Relaxed surfaces of GaAl3As4 (P-43m)

Miller indices refer to the conventional cell with roughly a = 5.7 Å. A slab's termination, or an adsorbate's site, needn't be the most stable one. Unless it was free, the lattice is the bulk crystal's, which may come from another functional.

A (100) slab with S added as an adsorbate (6 Al, 8 As, 2 Ga and 1 S atoms), relaxed in r2SCAN with the first 11 atoms held:
17
Lattice="5.6765 0 0 0 5.6765 0 0 0 25.293" pbc="T T F"
Al 2.838 0 7.048
As 4.454 1.624 7.021
As 1.222 4.052 7.021
Ga 0 0 8.535
Al 2.838 2.838 8.52
As 1.434 1.417 9.979
As 4.242 4.26 9.979
Al 2.838 0 11.411
Al 0 2.838 11.382
As 4.26 1.434 12.814
As 1.417 4.242 12.814
Ga 5.57 5.568 14.242
Al 2.926 2.929 14.27
As 1.691 1.119 15.496
As 4.093 4.422 15.86
Al 0.039 2.778 16.264
S 1.118 1.602 17.699

A (100) slab (6 Al, 8 As and 2 Ga atoms), relaxed in r2SCAN with the first 11 atoms held:
16
Lattice="5.6765 0 0 0 5.6765 0 0 0 25.293" pbc="T T F"
Al 2.838 0 7.048
As 4.454 1.624 7.021
As 1.222 4.052 7.021
Ga 0 0 8.535
Al 2.838 2.838 8.52
As 1.434 1.417 9.979
As 4.242 4.26 9.979
Al 2.838 0 11.411
Al 0 2.838 11.382
As 4.26 1.434 12.814
As 1.417 4.242 12.814
Ga 0 0 14.256
Al 2.84 2.839 14.272
Al 0.004 2.841 15.748
As 1.626 1.222 15.771
As 4.054 4.455 15.773

A (331) slab (24 Al, 32 As and 8 Ga atoms), relaxed in r2SCAN with the first 24 atoms held:
64
Lattice="8.0278 0 0 4.0139 17.4962 0 0 0 24.6844" pbc="T T F"
As 2.01 2.3 10.877
As 6.018 2.3 10.877
As 4.014 11.052 10.881
As 8.028 11.053 10.875
Al 4.014 3.683 11.203
Ga 8.028 3.683 11.203
Al 6.021 12.432 11.203
Al 10.035 12.432 11.203
As 2.01 7.825 12.179
As 6.018 7.825 12.179
As 4.014 16.577 12.183
As 8.028 16.578 12.177
Al 2.007 0.46 12.505
Al 6.021 0.46 12.505
Al 4.014 9.209 12.505
Ga 8.028 9.209 12.505
As 4.014 4.607 13.479
As 8.028 4.606 13.486
As 6.018 13.35 13.481
As 10.038 13.35 13.481
Al 2.007 5.986 13.808
Al 6.021 5.986 13.808
Al 4.014 14.734 13.808
Ga 8.028 14.734 13.808
As 2.019 3.036 6.783
As 6.012 3.037 6.782
Ga 4.015 4.014 7.697
Al 8.029 4.01 7.671
As 2.011 8.628 8.02
As 6.015 8.629 8.02
As 4.018 17.283 8.068
Al 6.179 1.294 8.549
Al 1.856 1.294 8.552
As 4.019 0.11 8.851
Ga 4.013 9.612 8.939
Al 8.027 9.594 8.943
As 5.993 14.11 9.459
As 10.067 14.107 9.457
As 4.015 5.549 9.605
As 8.028 5.54 9.572
Al 2.002 6.941 9.817
Al 6.027 6.942 9.817
Ga 4.017 15.606 9.849
Al 8.032 15.393 9.93
Al 5.947 11.318 14.669
Al 10.109 11.317 14.668
As 2.012 1.402 14.79
As 6.016 1.403 14.79
As 4.014 9.946 14.926
As 8.028 10.088 14.929
Ga 4.014 2.779 15.189
Al 8.028 2.761 15.176
Al 6.012 16.718 15.839
Al 10.045 16.718 15.839
Al 8.028 7.844 15.922
As 2.144 6.895 16.139
As 5.885 6.894 16.139
As 4.014 15.41 16.2
As 8.029 15.421 16.192
Al 1.983 4.694 17.141
Al 6.046 4.693 17.14
Ga 4.015 8.489 17.232
As 8.028 3.401 17.562
As 4.014 3.457 17.574
